Relaxed surfaces of NdFe2Al (Pmma)

Miller indices refer to the conventional cell with roughly a = 5.1 Å, b = 4.0 Å, c = 7.2 Å. A slab's termination, or an adsorbate's site, needn't be the most stable one. Unless it was free, the lattice is the bulk crystal's, which may come from another functional.

A (001) slab (4 Al, 8 Fe and 4 Nd atoms, net moment 17.1 μB), relaxed in r2SCAN:
16
Lattice="3.9881 0 0 0 5.1486 0 0 0 27.2641" pbc="T T F"
Al 1.994 1.287 7.847
Nd 0 3.861 7.764
Fe 0 1.287 9.451
Fe 1.994 2.587 10.02
Fe 1.994 5.136 10.02
Fe 0 3.861 10.67
Nd 0 1.287 12.343
Al 1.994 3.861 12.283
Nd 0 3.861 14.921
Al 1.994 1.287 14.981
Fe 0 1.287 16.594
Fe 1.994 0.013 17.244
Fe 1.994 2.561 17.244
Fe 0 3.861 17.813
Al 1.994 3.861 19.417
Nd 0 1.287 19.5
